Relaxed structures: Fm-3m Cu(100) on Fm-3m PaN(100)

2 cells of Cu(100) on 1 of PaN(100), with [010] along [011]; the film is strained by −2.2% and −2.2% in the plane and +2.8% along its normal. The learned potential PET-MAD placed the film on the substrate, for up to three pairs of terminations. DFT then relaxed up to 6 Å on each side of the interface, with the rest of the substrate held and the rest of the film rigid, and the same atoms of each slab alone.

The interface (Cu14N5Pa5), relaxed in r2SCAN+rVV10:
24
Lattice="3.4898 0 0 0 3.4898 0 0 0 38.4" pbc="T T F"
N 1.714 1.745 7.533
Pa 3.482 3.482 7.61
N 3.479 3.489 9.9
Pa 1.743 1.738 9.992
Pa 0 0 12.443
N 1.745 1.745 12.443
Pa 1.746 1.746 14.888
N 0.001 0.001 15.027
N 1.746 1.747 17.11
Pa 0.001 0.001 17.529
Cu 3.487 1.742 20.067
Cu 1.742 3.487 20.067
Cu 1.742 1.742 21.895
Cu 3.487 3.487 21.897
Cu 3.487 1.742 23.718
Cu 1.742 3.487 23.718
Cu 1.742 1.742 25.54
Cu 3.487 3.487 25.54
Cu 3.487 1.743 27.347
Cu 1.742 3.488 27.347
Cu 1.74 1.741 29.169
Cu 3.485 3.486 29.169
Cu 3.485 1.741 30.941
Cu 1.74 3.485 30.941

The strained slab of Fm-3m Cu(100) alone (Cu14), relaxed in r2SCAN+rVV10:
14
Lattice="3.4898 0 0 0 3.4898 0 0 0 24" pbc="T T F"
Cu 3.486 1.738 6.598
Cu 1.742 3.483 6.598
Cu 1.741 1.739 8.373
Cu 3.486 3.484 8.373
Cu 3.487 1.739 10.194
Cu 1.741 3.485 10.194
Cu 1.743 1.739 12.002
Cu 3.488 3.484 12.002
Cu 3.488 1.74 13.808
Cu 1.743 3.485 13.808
Cu 1.741 1.738 15.631
Cu 3.486 3.483 15.631
Cu 3.486 1.738 17.402
Cu 1.741 3.482 17.402
